Relaxed surfaces of NHf2In2 (P-3m1)

Miller indices refer to the conventional cell with roughly a = 3.2 Å, c = 9.9 Å. A slab's termination, or an adsorbate's site, needn't be the most stable one. Unless it was free, the lattice is the bulk crystal's, which may come from another functional.

A (0001) slab (4 Hf, 4 In and 2 N atoms), relaxed in r2SCAN with the first 4 atoms held:
10
Lattice="3.24 0 0 -1.62 2.8059 0 0 0 32.3951" pbc="T T F"
Hf 0 1.871 12.456
In 1.62 0.935 14.895
In 0 1.871 17.5
Hf 1.62 0.935 19.939
In 0 1.871 7.447
Hf 1.62 0.935 9.95
N 0 0 11.194
N 0 0 21.201
Hf 0 1.871 22.445
In 1.62 0.935 24.948
